Relaxed structures from a DFT study of a Si vacancy near the interface of SiO2 on 4H-SiC(11-20)

They can include metastable forms and reference structures, such as a clean host or a free molecule. Learned potentials proposed many of the starting structures, and made any amorphous part.

A periodic cell (C80H4O57Si105), relaxed in HSE06:
246
Lattice="10.6618 0 0 0 10.0772 0 0.455 0.5969 26.1351" pbc="T T T"
C 8.082 2.226 0.517
Si 2.734 0.199 0.592
C 2.756 2.12 0.605
Si 7.91 0.371 0.727
C 4.666 7.098 0.705
C 9.941 7.26 0.705
C 0.952 9.577 0.711
Si 0.962 2.701 0.786
Si 6.261 2.741 0.797
C 0.854 4.596 0.782
Si 4.516 5.216 0.765
Si 9.823 5.384 0.813
C 6.191 7.365 0.792
Si 1.106 7.73 0.837
O 6.329 0.068 0.916
C 6.242 4.574 0.882
C 7.041 7.11 2.056
C 8.899 9.706 2.122
Si 0.039 0.211 2.211
Si 3.616 2.721 2.216
Si 8.959 2.78 2.157
Si 3.694 7.748 2.221
Si 8.861 7.805 2.177
C 3.624 9.658 2.166
Si 5.377 0.265 2.253
C 0.051 2.093 2.262
C 5.368 2.123 2.312
C 3.587 4.589 2.263
C 8.951 4.653 2.292
Si 1.835 5.221 2.287
Si 7.155 5.239 2.337
C 1.916 7.096 2.323
Si 2.729 0.194 3.732
Si 8.038 0.222 3.728
C 2.714 2.084 3.749
C 8.056 2.117 3.715
C 9.805 7.154 3.723
Si 6.292 7.756 3.696
C 0.943 9.642 3.742
C 6.269 9.649 3.74
Si 0.942 2.717 3.795
Si 6.269 2.729 3.81
C 0.939 4.603 3.812
C 6.263 4.596 3.845
Si 4.497 5.23 3.791
Si 9.83 5.253 3.806
C 4.525 7.129 3.772
Si 0.946 7.754 3.78
Si 5.389 0.186 5.291
Si 10.725 0.195 5.292
C 5.389 2.077 5.33
C 10.718 2.086 5.319
Si 3.614 2.706 5.295
Si 8.945 2.719 5.284
C 3.611 4.597 5.322
C 8.946 4.606 5.327
Si 1.84 5.231 5.329
Si 7.171 5.239 5.332
C 1.835 7.126 5.312
C 7.18 7.131 5.257
Si 3.62 7.747 5.29
Si 8.944 7.761 5.275
C 3.611 9.635 5.28
C 8.944 9.651 5.261
Si 2.729 0.185 6.823
Si 8.061 0.191 6.815
C 2.727 2.079 6.831
C 8.06 2.084 6.826
Si 4.513 5.224 6.848
Si 9.844 5.23 6.848
C 4.516 7.118 6.82
C 9.844 7.127 6.818
Si 0.958 7.746 6.841
Si 6.292 7.744 6.806
C 0.952 9.635 6.831
C 6.287 9.63 6.823
Si 0.952 2.706 6.854
Si 6.282 2.705 6.853
C 0.956 4.594 6.862
C 6.288 4.595 6.864
C 7.191 7.114 8.346
C 5.398 2.073 8.388
C 10.728 2.077 8.394
Si 3.621 2.696 8.367
Si 8.954 2.701 8.369
C 3.63 4.585 8.386
C 8.962 4.59 8.379
Si 1.857 5.219 8.389
Si 7.187 5.22 8.383
C 1.859 7.115 8.37
Si 3.636 7.735 8.355
Si 8.964 7.741 8.357
C 3.625 9.624 8.359
C 8.955 9.63 8.353
Si 5.402 10.255 8.364
Si 10.73 10.261 8.372
C 2.733 2.062 9.895
C 8.066 2.069 9.907
Si 0.96 2.694 9.935
Si 6.29 2.691 9.924
C 0.977 4.582 9.93
C 6.307 4.58 9.923
Si 4.532 5.208 9.918
Si 9.864 5.214 9.904
C 4.539 7.101 9.877
C 9.87 7.109 9.89
Si 0.98 7.734 9.905
Si 6.314 7.731 9.886
C 0.96 9.626 9.91
C 6.294 9.62 9.898
Si 2.738 10.247 9.899
Si 8.07 10.252 9.894
Si 3.62 2.678 11.423
Si 8.956 2.689 11.441
C 8.989 4.577 11.438
Si 7.211 5.205 11.447
C 1.884 7.101 11.431
C 7.237 7.101 11.411
Si 3.659 7.709 11.407
Si 9.006 7.733 11.43
C 3.631 9.6 11.433
C 8.962 9.62 11.427
Si 5.396 10.248 11.433
C 5.395 2.063 11.465
C 10.726 2.079 11.495
C 3.651 4.56 11.46
Si 1.885 5.208 11.462
Si 10.736 10.257 11.454
C 2.694 2.03 12.905
Si 9.912 5.225 12.947
C 4.614 7.024 12.874
Si 6.346 7.729 12.921
C 8.04 2.038 12.969
Si 0.975 2.715 13.043
Si 6.287 2.676 13.014
C 1.044 4.614 13.038
C 6.337 4.56 13.004
Si 4.559 5.148 13.008
C 9.916 7.107 12.973
Si 1.036 7.736 12.981
C 0.959 9.612 12.988
C 6.266 9.618 12.96
Si 2.726 10.226 12.966
Si 8.044 10.218 12.96
Si 3.535 2.581 14.429
Si 8.939 2.719 14.408
Si 3.832 7.673 14.37
C 8.949 9.545 14.442
C 5.324 2.023 14.54
C 8.999 4.599 14.453
Si 7.247 5.287 14.475
C 7.226 7.146 14.466
C 2.048 7.194 14.493
Si 8.985 7.689 14.495
C 3.682 9.514 14.454
Si 5.412 10.205 14.546
Si 10.662 10.198 14.494
C 10.683 2.022 14.567
C 3.698 4.482 14.623
Si 1.96 5.316 14.587
H 8.453 9.921 15.344
H 2.855 2.055 15.629
O 4.732 7.261 15.712
O 5.477 2.647 15.838
O 6.407 4.992 15.846
O 0.922 5.058 15.81
O 9.66 6.91 15.822
O 0.525 9.424 15.842
O 3.021 9.478 15.757
O 6.168 9.453 15.804
O 8.416 2.33 15.93
O 0.298 2.434 15.948
Si 9.977 5.303 15.886
Si 6.273 7.809 15.937
Si 1.769 8.388 15.917
Si 4.993 4.221 16.024
Si 9.648 2.799 16.898
O 9.565 4.412 17.191
O 1.753 7.546 17.286
O 6.962 7.463 17.375
O 4.502 4.413 17.546
O 9.649 2.023 18.276
Si 1.888 7.731 18.877
Si 7.265 8.023 18.875
O 8.742 8.705 18.95
Si 4.704 4.197 19.128
O 3.457 8.021 19.13
O 6.023 9.015 19.168
O 0.789 8.862 19.252
O 4.097 2.818 19.635
O 6.249 4.173 19.571
O 3.924 10.407 19.611
O 1.566 6.427 19.79
Si 4.554 8.967 19.829
Si 9.476 2.039 19.87
O 3.936 5.363 19.915
Si 10.002 9.107 19.906
O 7.232 6.939 20.071
O 9.848 0.562 20.347
O 7.987 2.408 20.321
Si 3.579 1.588 20.5
O 1.989 1.754 20.619
O 10.445 3.115 20.567
Si 2.615 5.679 20.783
Si 7.058 3.601 20.852
O 9.986 8.287 21.305
Si 1.167 2.921 21.351
O 1.942 4.334 21.353
O 4.696 8.587 21.391
O 7.838 4.866 21.475
Si 7.206 6.346 21.577
O 4.21 1.379 21.978
O 6.15 3.008 22.035
O 3.084 6.602 22.033
O 5.708 6.329 22.195
Si 4.471 7.358 22.419
O 8.078 7.204 22.636
Si 9.14 8.397 22.655
O 8.382 9.832 22.762
O 0.97 2.399 22.869
Si 5.297 2.028 22.976
O 6.277 0.927 23.714
Si 7.871 0.759 23.886
O 8.501 2.216 23.913
O 4.446 7.936 23.922
O 10.062 8.338 23.981
O 4.519 2.844 24.104
O 10.143 4.11 24.087
Si 0.873 3.311 24.187
O 2.28 4.102 24.343
O 7.542 4.638 24.466
Si 8.769 3.574 24.818
Si 3.646 3.68 25.162
Si 4.053 8.408 25.421
Si 10.06 9.006 25.437
O 8.625 10.139 25.36
O 3.93 10.062 25.489
O 0.706 2.583 25.621
O 4.324 5.098 25.554
Si 7.608 5.848 25.607
O 0.565 10.14 25.634
O 7.285 7.464 25.665
O 2.507 7.868 25.698
H 5.981 2.857 25.763
O 9.234 5.647 25.756
H 1.836 5.583 26.042

A periodic cell (C160H8O114Si211, charge +2), relaxed in HSE06:
493
Lattice="10.6618 10.0772 0 -10.6618 10.0772 0 0.455 0.5969 26.1351" pbc="T T T"
C -2.565 12.172 0.538
C 8.107 12.267 0.517
C -6.165 7.105 0.644
C -4.257 9.528 0.606
Si 2.861 10.248 0.645
Si -7.944 10.257 0.587
C -7.856 12.177 0.582
C 2.827 12.173 0.611
C -0.56 7.236 0.743
Si -4.354 7.639 0.665
C 1.134 9.524 0.738
C -9.716 9.569 0.732
Si -2.54 10.27 0.725
Si 7.936 10.409 0.737
Si 4.533 15.296 0.727
C -0.714 17.325 0.698
Si 1.011 2.677 0.769
C -4.363 4.631 0.827
C 0.931 4.565 0.793
Si 4.583 5.113 0.773
Si -0.744 5.38 0.815
C 4.772 7.087 0.764
C 6.239 7.107 0.843
Si -4.348 12.714 0.794
Si 1.016 12.724 0.784
Si 6.307 12.848 0.779
C 0.898 14.633 0.769
Si -0.78 15.439 0.777
Si 1.091 17.798 0.848
Si 1.24 7.688 0.897
C -4.346 14.569 0.869
O 6.376 9.958 0.968
C 7.076 7.129 2.076
C 8.924 9.678 2.147
Si -1.656 12.794 2.144
Si 0.067 0.2 2.239
Si -1.654 2.768 2.161
C -3.399 7.127 2.209
Si -6.997 7.732 2.232
Si -1.605 7.782 2.233
C -7.057 9.63 2.163
C 3.722 9.64 2.22
C -1.637 9.664 2.232
Si -5.255 10.215 2.154
Si 0.142 10.256 2.216
Si -6.989 12.734 2.198
Si 3.673 12.791 2.211
C 3.642 14.67 2.243
Si -1.715 17.863 2.172
C 0.095 2.079 2.255
C -1.649 4.648 2.287
C 3.667 4.556 2.267
Si 1.901 5.184 2.308
Si -3.43 5.25 2.319
Si 3.762 7.739 2.31
Si 5.449 10.337 2.298
C -5.233 12.095 2.28
C 0.11 12.145 2.268
C 5.442 12.195 2.3
C -1.664 14.709 2.259
Si -3.447 15.237 2.328
Si 1.868 15.272 2.281
C 1.908 17.149 2.325
C 2.024 7.052 2.387
C -4.329 9.622 3.711
Si -7.903 10.254 3.74
C -7.896 12.146 3.741
C -2.547 12.171 3.717
C 2.778 12.158 3.75
C 8.112 12.188 3.722
C -0.834 17.212 3.728
Si 0.991 2.697 3.801
C -4.332 4.611 3.823
C 1.003 4.579 3.824
Si -0.764 5.233 3.824
Si 4.553 5.205 3.816
C -6.085 7.123 3.751
C -0.744 7.13 3.781
C 4.586 7.103 3.826
Si -4.303 7.742 3.758
Si 1.041 7.734 3.833
Si 6.314 7.756 3.769
C -9.69 9.628 3.758
C 1.032 9.623 3.759
C 6.334 9.64 3.78
Si -2.548 10.274 3.756
Si 2.798 10.266 3.771
Si 8.094 10.297 3.765
Si -4.333 12.747 3.795
Si 0.994 12.774 3.803
Si 6.334 12.811 3.815
C -4.339 14.654 3.829
C 0.985 14.662 3.809
Si -0.783 15.304 3.804
Si 4.55 15.304 3.785
Si 0.975 17.818 3.797
Si 0.11 0.185 5.317
C 0.109 2.073 5.325
Si -1.661 2.711 5.303
C -1.66 4.596 5.336
C 3.667 4.577 5.33
Si -3.434 5.232 5.347
C -3.423 7.123 5.3
C 7.23 7.114 5.276
Si -6.993 7.738 5.294
Si -1.648 7.747 5.317
Si 3.674 7.74 5.346
C -7.003 9.625 5.274
C -1.661 9.637 5.292
C 3.675 9.629 5.31
C 8.993 9.639 5.282
Si -5.22 10.248 5.28
Si 0.122 10.257 5.309
Si 5.446 10.266 5.333
C -5.219 12.142 5.318
C 0.112 12.148 5.324
C 5.447 12.158 5.329
Si -6.998 12.763 5.301
Si -1.661 12.776 5.295
Si 3.667 12.781 5.307
C -1.664 14.667 5.322
C 3.665 14.67 5.314
Si -3.435 15.293 5.348
Si 1.889 15.296 5.335
C 1.88 17.192 5.313
Si -1.669 17.827 5.303
Si 1.896 5.214 5.354
C 1.907 7.11 5.359
C -6.098 7.113 6.822
C -0.763 7.116 6.85
Si -4.32 7.738 6.839
Si 6.341 7.737 6.841
C -9.659 9.625 6.842
C -4.328 9.625 6.82
C 1.005 9.626 6.847
C 6.34 9.624 6.847
Si -7.882 10.252 6.834
Si -2.549 10.257 6.838
Si 8.111 10.263 6.842
C -7.884 12.145 6.832
C -2.551 12.151 6.831
C 2.78 12.152 6.837
C 8.111 12.155 6.836
C -0.768 17.193 6.827
Si 1.002 2.696 6.869
C -4.324 4.591 6.867
C 1.007 4.583 6.875
Si -0.766 5.22 6.871
Si 4.564 5.212 6.868
C 4.572 7.107 6.852
Si 1.011 7.737 6.879
Si 2.78 10.258 6.852
Si -4.328 12.768 6.86
Si 1.003 12.774 6.867
Si 6.335 12.78 6.869
C -4.324 14.66 6.864
C 1.006 14.663 6.863
Si -0.766 15.296 6.858
Si 4.562 15.296 6.856
Si 1.008 17.815 6.856
C 0.114 2.071 8.402
Si -1.66 2.697 8.389
C -1.654 4.585 8.393
C 3.677 4.577 8.392
Si -3.428 5.217 8.402
Si 1.903 5.213 8.411
C -3.426 7.111 8.371
C 1.908 7.109 8.399
C 7.241 7.107 8.362
Si -6.98 7.73 8.368
Si -1.651 7.736 8.388
Si 3.682 7.731 8.388
C -6.99 9.618 8.364
C -1.662 9.625 8.372
C 3.673 9.62 8.379
C 9.004 9.624 8.368
Si -5.214 10.25 8.374
Si 0.114 10.256 8.392
Si 5.448 10.253 8.391
Si 10.779 10.255 8.39
C -5.216 12.145 8.389
C 0.114 12.149 8.401
C 5.447 12.147 8.395
Si -6.993 12.766 8.378
Si -1.66 12.772 8.383
Si 3.669 12.771 8.382
C -1.652 14.661 8.382
C 3.678 14.659 8.388
Si -3.426 15.29 8.396
Si 1.904 15.291 8.401
C 1.906 17.186 8.378
Si -1.648 17.812 8.377
C -4.311 4.579 9.934
C 1.019 4.579 9.942
Si -0.755 5.212 9.926
Si 4.576 5.205 9.93
C -6.079 7.1 9.887
C -0.749 7.107 9.914
C 4.585 7.099 9.897
Si -4.306 7.73 9.911
Si 1.021 7.733 9.934
Si 6.358 7.729 9.907
C -9.656 9.623 9.921
C -4.326 9.62 9.908
C 1.003 9.625 9.926
C 6.339 9.618 9.914
Si -7.879 10.244 9.912
Si -2.55 10.25 9.915
Si 2.78 10.246 9.921
Si 8.114 10.25 9.914
C -7.884 12.136 9.899
C -2.552 12.145 9.915
C 2.778 12.139 9.903
C 8.11 12.144 9.919
Si -4.327 12.765 9.936
Si 1.004 12.769 9.95
Si 6.336 12.768 9.941
C -4.311 14.654 9.927
C 1.022 14.657 9.935
Si -0.752 15.288 9.916
Si 4.576 15.284 9.93
C -0.746 17.183 9.901
Si 1.025 17.809 9.92
Si 1.005 2.691 9.951
C -3.387 7.104 11.435
C 7.278 7.101 11.423
Si -6.962 7.71 11.421
Si 3.698 7.712 11.428
C -6.989 9.601 11.443
C -1.662 9.622 11.445
C 3.672 9.602 11.45
C 9.004 9.62 11.44
Si -5.226 10.25 11.449
Si -7 12.756 11.432
Si 3.663 12.757 11.436
C -1.632 14.655 11.444
C 1.926 17.179 11.441
Si -1.614 17.811 11.445
C 0.105 2.079 11.504
Si -1.664 2.69 11.46
C -1.635 4.578 11.454
C 3.689 4.561 11.459
Si -3.412 5.207 11.468
Si 1.923 5.21 11.479
C 1.923 7.103 11.455
Si -1.618 7.735 11.457
Si 0.113 10.258 11.471
Si 5.436 10.25 11.452
C -5.224 12.142 11.473
C 5.438 12.142 11.475
C 0.105 12.157 11.504
Si -1.665 12.767 11.456
C 3.692 14.638 11.465
Si -3.409 15.283 11.456
Si 1.927 15.286 11.473
Si 0.116 20.335 11.469
C -6.012 7.029 12.888
C 4.65 7.031 12.889
Si -4.281 7.735 12.949
Si 6.383 7.734 12.935
C -7.93 12.11 12.907
C 2.732 12.109 12.911
C -4.286 4.564 13.021
C 1.077 4.618 13.048
Si -0.717 5.228 12.969
Si 4.595 5.155 13.003
C -0.712 7.111 12.997
Si 1.07 7.742 13.009
C -4.361 9.626 12.979
C 0.995 9.617 13.001
C 6.305 9.622 12.973
Si -7.898 10.23 12.979
Si -2.583 10.223 12.979
Si 2.762 10.229 12.986
Si 8.082 10.222 12.976
C -2.583 12.12 12.982
C 8.082 12.119 12.987
Si -4.337 12.76 13.03
Si 6.328 12.757 13.03
C -4.287 14.643 13.005
C 1.083 14.694 13.042
Si 4.596 15.229 13.018
Si -0.71 15.305 12.958
C -0.706 17.186 12.982
Si 1.075 17.816 12.994
C 0.998 19.692 12.997
Si 1.014 2.719 13.055
Si 1.014 12.797 13.055
Si -1.683 2.723 14.434
Si -6.799 7.679 14.384
Si 3.863 7.678 14.389
Si -7.094 12.669 14.432
Si 3.571 12.66 14.435
Si -1.686 12.803 14.425
C -1.629 4.604 14.476
Si -3.383 5.294 14.502
C -3.405 7.154 14.498
C 2.079 7.205 14.525
C 7.267 7.154 14.472
Si -1.645 7.696 14.522
C -6.946 9.521 14.47
C 3.716 9.519 14.476
C -1.678 9.553 14.459
C 8.988 9.551 14.452
Si 0.032 10.211 14.504
Si 10.698 10.206 14.504
C 5.36 12.103 14.549
C -1.624 14.682 14.461
Si -3.372 15.373 14.476
C 2.081 17.276 14.505
Si -1.637 17.773 14.506
C 0.063 2.029 14.578
C 3.725 4.496 14.591
Si 1.992 5.326 14.595
Si -5.218 10.219 14.571
Si 5.448 10.21 14.562
C -5.306 12.117 14.56
C 0.059 12.11 14.577
C 3.731 14.562 14.619
Si 1.996 15.397 14.595
H -2.173 9.932 15.361
H 8.493 9.925 15.355
H 2.888 12.136 15.634
H -7.786 12.155 15.629
O -5.906 7.265 15.725
O 4.769 7.262 15.721
O 0.961 5.064 15.822
O -0.966 6.916 15.845
O -7.611 9.48 15.771
O -4.465 9.462 15.825
O 3.064 9.48 15.783
O 6.207 9.455 15.814
O 5.509 12.733 15.845
O -4.221 15.082 15.838
O 0.958 15.137 15.815
O -0.963 16.994 15.83
O -4.234 4.999 15.867
Si -0.646 5.31 15.908
Si 6.308 7.811 15.943
O 0.563 9.455 15.852
O -2.205 12.414 15.947
O -5.184 12.765 15.855
Si -0.647 15.387 15.896
Si 1.794 18.47 15.93
O 0.558 19.513 15.851
O 0.351 2.438 15.957
Si -4.371 7.818 15.969
Si 1.794 8.41 15.951
O 8.471 12.405 15.959
O 0.338 12.516 15.958
Si 5.011 14.305 16.023
Si -5.66 14.353 15.985
Si -0.952 2.801 16.919
Si -0.97 12.883 16.914
O -1.048 4.414 17.211
O -1.059 14.498 17.201
O 1.714 7.624 17.349
O 1.738 17.634 17.301
O 4.424 4.599 17.447
O -3.729 7.482 17.429
O 6.989 7.466 17.384
O 4.458 14.496 17.52
O -0.917 2.04 18.309
O -0.951 12.126 18.305
Si 1.797 7.799 18.945
Si -3.455 8.07 18.925
Si 7.255 8.073 18.866
O 8.709 8.802 18.93
Si 1.838 17.835 18.892
O -1.995 8.782 18.985
Si -6.032 14.35 19.004
O 5.963 9.005 19.137
Si 4.638 14.3 19.103
O -7.26 8.04 19.165
O 3.373 8.049 19.228
O -4.718 9.046 19.204
O -6.578 12.883 19.306
O 0.752 18.986 19.251
O 0.687 8.902 19.363
O -4.472 14.401 19.406
O 6.18 14.311 19.546
O 3.911 10.434 19.62
O 4.069 12.918 19.642
O -6.871 10.427 19.675
O 1.482 6.481 19.84
Si 4.518 8.989 19.843
O 1.487 16.54 19.813
Si -1.243 2.062 19.878
O 3.823 5.315 19.917
Si -6.186 9.009 19.865
Si -1.26 12.168 19.88
O 3.842 15.454 19.875
Si -0.696 19.237 19.901
Si -0.777 9.171 19.996
O -3.44 6.997 20.136
O 7.279 7.04 20.107
O 7.878 12.466 20.176
O -2.783 12.562 20.188
O 1.79 1.997 20.274
Si -7.283 11.826 20.266
O -0.941 10.706 20.425
O 9.802 10.675 20.405
Si 3.52 11.692 20.486
O 1.926 11.861 20.551
O -0.418 3.177 20.698
O -0.314 13.217 20.654
Si -3.695 13.78 20.681
Si 2.541 5.718 20.801
Si 6.999 13.666 20.778
Si 2.541 15.758 20.772
Si 1.058 3.002 21.299
Si 1.113 12.994 21.346
O -0.72 18.365 21.276
O 1.801 4.426 21.407
O -2.867 4.82 21.434
O -0.877 8.402 21.406
O -6.04 8.607 21.422
O 4.712 8.623 21.413
O 1.875 14.415 21.36
O -2.836 14.957 21.377
Si -3.452 6.313 21.6
Si -3.431 16.436 21.563
O -6.888 11.913 21.828
O -4.745 13.316 21.796
O 3.098 6.621 22.041
O 4.118 11.488 21.99
O 6.133 13.038 21.983
O 3.051 16.649 22.032
O -4.966 6.335 22.2
O 5.731 6.343 22.173
Si -6.226 7.336 22.392
Si 4.494 7.362 22.395
Si -1.522 18.437 22.645
O -2.523 7.007 22.728
Si -5.596 12.3 22.686
O -2.544 17.204 22.697
O 1.021 2.376 22.806
Si -1.634 8.346 22.817
O 8.312 9.755 22.773
Si 5.26 12.105 22.939
O 1.017 12.402 22.856
O -4.735 10.988 22.998
O -2.628 9.571 23.148
O 6.243 11.004 23.704
O -6.277 7.882 23.913
O 4.544 7.898 23.933
Si -3.448 10.715 23.926
Si 7.83 10.799 23.862
O -2.564 12.081 23.949
O 8.52 12.223 23.896
O -0.502 8.27 23.983
O -0.581 18.424 23.967
Si 0.928 3.268 24.141
O -0.483 4.046 24.079
O 4.54 12.947 24.095
O -6.059 12.99 24.066
O -0.629 13.87 24.114
Si 0.854 13.231 24.212
O 2.316 4.093 24.326
O 2.226 14.108 24.386
O -3.043 4.588 24.454
O -3.098 14.606 24.475
Si -1.846 3.492 24.787
Si -2.02 13.348 24.774
Si 3.683 3.675 25.128
Si 3.641 13.746 25.151
Si -6.75 8.377 25.357
Si 4.146 8.365 25.411
Si -0.32 8.981 25.41
O 8.61 10.092 25.37
O -4.175 10.457 25.382
Si -0.577 19.084 25.42
Si -2.936 5.831 25.527
O -3.252 7.44 25.467
O 1.035 9.926 25.523
O -6.855 10.017 25.457
O 4.311 15.179 25.541
O 0.773 2.56 25.596
O 4.357 5.108 25.558
O 4.078 9.998 25.565
O -1.473 10.109 25.551
Si -2.937 15.77 25.594
O 2.378 17.918 25.647
O 0.759 12.526 25.667
O -1.334 15.78 25.668
O 0.548 20.236 25.666
O -1.333 5.665 25.751
O 7.305 7.367 25.83
O 2.68 7.764 25.801
H -4.66 12.893 25.758
H 6.018 12.939 25.759
H 1.88 15.624 26.032
H 1.91 5.554 26.053
